Relaxed structures: Fm-3m Ir2P(100) on Fdd2 Ba3P4(010)

6 cells of Ir2P(100) on 2 of Ba3P4(010), with [01-1] along [101]; the film is strained by +4.2% and −4.1% in the plane and +0.3% along its normal. The learned potential PET-MAD placed the film on the substrate, for up to three pairs of terminations. DFT then relaxed up to 6 Å on each side of the interface, with the rest of the substrate held and the rest of the film rigid, and the same atoms of each slab alone.

The interface (30 Ba, 60 Ir and 70 P atoms), relaxed in r2SCAN+rVV10:
160
Lattice="3.0919 7.4118 0 -9.2758 7.4118 0 0 0 50.4" pbc="T T F"
Ba -4.43 3.88 7.623
Ba -7.522 11.292 7.623
P -1.358 5.068 7.691
P -4.45 12.479 7.691
P -6.222 6.246 9.021
P -0.038 6.246 9.021
P -6.206 8.542 8.966
P -0.022 8.542 8.966
Ba -3.05 7.273 9.253
Ba -6.142 14.685 9.253
P -7.563 9.699 10.365
P -1.379 9.699 10.365
Ba -1.422 3.569 10.566
Ba -4.514 10.981 10.566
Ba -6.131 7.348 12.119
Ba 0.053 7.348 12.119
P -2.956 5.961 12.224
P -6.048 13.373 12.224
Ba -4.635 3.706 13.629
P -1.584 4.859 13.573
Ba -7.727 11.118 13.629
P -4.676 12.271 13.573
P -1.584 2.552 13.686
P -4.676 9.964 13.686
P -6.054 8.847 15.022
P 0.13 8.847 15.022
Ba -9.222 7.49 15.107
Ba -3.039 7.49 15.107
Ba -1.493 3.784 16.706
Ba -4.585 11.195 16.706
P -4.508 5.141 16.791
P 1.676 5.141 16.791
P -3.13 6.258 18.127
P -6.222 13.67 18.127
P -0.038 1.154 18.24
Ba -6.181 7.412 18.184
Ba 0.003 7.412 18.184
P -3.13 8.565 18.24
P -1.416 2.271 19.576
P -4.508 9.683 19.576
Ba -7.677 11.04 19.661
Ba -1.493 11.04 19.661
P -6.054 5.977 21.345
P 0.13 5.977 21.345
Ba -3.039 7.334 21.26
Ba -6.13 14.746 21.26
Ba -1.543 3.706 22.738
P -4.676 4.859 22.681
P 1.508 4.859 22.681
Ba -4.635 11.118 22.738
P -7.768 9.964 22.794
P -1.584 9.964 22.794
P 0.197 1.423 24.209
P -2.936 8.841 24.179
Ba 0.004 7.381 24.256
Ba -6.073 7.532 24.261
P -1.512 4.899 25.578
Ba -4.518 3.783 25.694
P -4.58 12.688 25.721
Ba 1.524 3.955 25.758
P -6.102 5.977 27.102
Ba -1.202 2.494 27.525
Ba -2.904 6.842 27.532
P -5.861 7.99 28.151
Ba -4.112 10.662 28.197
Ba -5.842 13.961 28.356
P 0.126 7.598 28.54
P -1.278 9.386 28.626
P -7.418 9.522 28.553
P 0.183 4.951 28.877
Ir -0.989 6.421 30.273
Ir -3.32 2.942 30.412
Ir -5.157 7.902 30.376
Ir -6.231 10.398 30.423
Ir -3.597 5.711 30.516
Ir 1.244 8.017 30.528
Ir -2.516 8.686 30.526
Ir -8.554 8.927 30.529
Ir -0.779 3.739 30.584
Ir 1.568 5.308 30.642
Ir -2.534 11.432 30.893
Ir -5.067 12.656 31.175
P -5.914 6.169 31.598
P -4.344 9.735 31.733
P -6.268 14.56 31.841
P 1.285 3.353 31.919
P -0.621 8.48 31.931
P -2.261 4.768 32.048
Ir -2.975 2.925 33.249
Ir -1.439 6.593 33.169
Ir -4.958 7.899 33.193
Ir 0.578 1.578 33.276
Ir -0.373 4.114 33.326
Ir -4.221 5.348 33.268
Ir -7.438 6.624 33.332
Ir 1.142 7.832 33.29
Ir -2.445 9.068 33.293
Ir -6.164 10.283 33.255
Ir -3.645 11.432 33.285
Ir -6.987 12.825 33.292
P 0.369 5.989 34.646
P -3.245 7.21 34.629
P -1.193 2.248 34.677
P -6.816 8.47 34.653
P -1.724 10.915 34.657
P -5.306 12.146 34.72
Ir 0.617 1.654 36.047
Ir -2.991 2.889 36.047
Ir -0.414 4.125 36.028
Ir -4.021 5.36 36.028
Ir 2.163 5.36 36.047
Ir -7.628 6.595 36.028
Ir -1.445 6.595 36.047
Ir -5.052 7.83 36.047
Ir 1.132 7.83 36.028
Ir -2.475 9.066 36.028
Ir -6.082 10.301 36.028
Ir -3.506 11.536 36.047
P 1.39 3.508 37.425
P -2.218 4.743 37.425
P -5.825 5.978 37.425
P 2.936 7.213 37.425
P -0.672 8.449 37.425
P -4.279 9.684 37.425
Ir 0.618 1.653 38.789
Ir -2.989 2.888 38.789
Ir -0.413 4.124 38.798
Ir -4.02 5.359 38.798
Ir 2.164 5.359 38.789
Ir -7.627 6.595 38.798
Ir -1.443 6.594 38.789
Ir -5.051 7.829 38.789
Ir 1.133 7.83 38.798
Ir -2.474 9.065 38.798
Ir -6.081 10.301 38.798
Ir -3.505 11.535 38.789
P -1.185 2.272 40.182
P 0.36 5.977 40.182
P -3.247 7.213 40.182
P -6.854 8.448 40.182
P -1.701 10.919 40.182
P -5.308 12.154 40.182
Ir -0.413 4.123 41.542
Ir -4.021 5.358 41.542
Ir -7.628 6.594 41.542
Ir 1.133 7.829 41.542
Ir -2.475 9.064 41.542
Ir -6.082 10.3 41.542
Ir 0.618 1.652 41.584
Ir -2.989 2.888 41.584
Ir 2.164 5.358 41.584
Ir -1.443 6.594 41.584
Ir -5.05 7.829 41.584
Ir -3.504 11.535 41.584
P 1.39 3.506 42.824
P -2.218 4.741 42.824
P -5.825 5.976 42.824
P 2.936 7.212 42.824
P -0.672 8.447 42.824
P -4.279 9.682 42.824

The strained slab of Fm-3m Ir2P(100) alone (60 Ir and 30 P atoms), relaxed in r2SCAN+rVV10:
90
Lattice="3.0919 7.4118 0 -9.2758 7.4118 0 0 0 25.6" pbc="T T F"
Ir 0.127 1.812 6.716
Ir -2.617 2.653 6.716
Ir -0.255 4.602 6.656
Ir -4.296 4.805 6.656
Ir -1.936 6.752 6.716
Ir -7.471 7.07 6.657
Ir 0.857 7.274 6.656
Ir -4.677 7.595 6.716
Ir -2.318 9.541 6.656
Ir -6.355 9.748 6.656
Ir -3.998 11.693 6.716
Ir -6.737 12.537 6.716
P -2.276 4.701 7.91
P 2.877 7.174 7.91
P -4.337 9.643 7.911
P 1.331 3.466 7.955
P -5.884 5.937 7.955
P -0.73 8.408 7.955
Ir 0.509 1.624 9.366
Ir -3.003 2.834 9.365
Ir -0.462 4.123 9.364
Ir -4.093 5.275 9.365
Ir 2.15 5.304 9.365
Ir -7.677 6.594 9.364
Ir -1.552 6.565 9.366
Ir 1.06 7.745 9.365
Ir -5.065 7.775 9.365
Ir -2.523 9.065 9.364
Ir -6.155 10.216 9.365
Ir -3.613 11.506 9.366
P 0.298 5.934 10.735
P -6.916 8.404 10.735
P -1.763 10.875 10.735
P -1.248 2.228 10.757
P -3.309 7.169 10.757
P -5.37 12.11 10.757
Ir 0.556 1.61 12.125
Ir -3.052 2.845 12.125
Ir -0.475 4.08 12.106
Ir -4.082 5.316 12.106
Ir 2.102 5.316 12.125
Ir -7.689 6.551 12.106
Ir -1.506 6.551 12.125
Ir -5.113 7.786 12.125
Ir 1.071 7.786 12.106
Ir -2.536 9.021 12.106
Ir -6.143 10.257 12.106
Ir -3.567 11.492 12.125
P 1.329 3.463 13.503
P -2.278 4.699 13.503
P -5.886 5.934 13.503
P 2.875 7.169 13.503
P -0.733 8.404 13.503
P -4.34 9.64 13.503
Ir 0.557 1.608 14.867
Ir -3.05 2.844 14.867
Ir -0.474 4.08 14.876
Ir -4.081 5.315 14.876
Ir 2.103 5.314 14.867
Ir -1.504 6.55 14.867
Ir -7.688 6.55 14.876
Ir -5.111 7.785 14.867
Ir 1.072 7.786 14.876
Ir -2.535 9.021 14.876
Ir -6.142 10.256 14.876
Ir -3.566 11.491 14.867
P -1.246 2.227 16.26
P 0.3 5.933 16.26
P -3.308 7.168 16.26
P -6.915 8.404 16.26
P -1.762 10.874 16.26
P -5.369 12.11 16.26
Ir -0.474 4.079 17.619
Ir -4.081 5.314 17.619
Ir -7.689 6.549 17.619
Ir 1.072 7.785 17.619
Ir -2.535 9.02 17.619
Ir -6.143 10.255 17.619
Ir 0.558 1.608 17.662
Ir -3.05 2.843 17.662
Ir 2.104 5.314 17.662
Ir -1.504 6.549 17.662
Ir -5.111 7.785 17.662
Ir -3.565 11.491 17.662
P 1.329 3.461 18.902
P -2.278 4.697 18.902
P -5.886 5.932 18.902
P 2.875 7.167 18.902
P -0.733 8.403 18.902
P -4.34 9.638 18.902
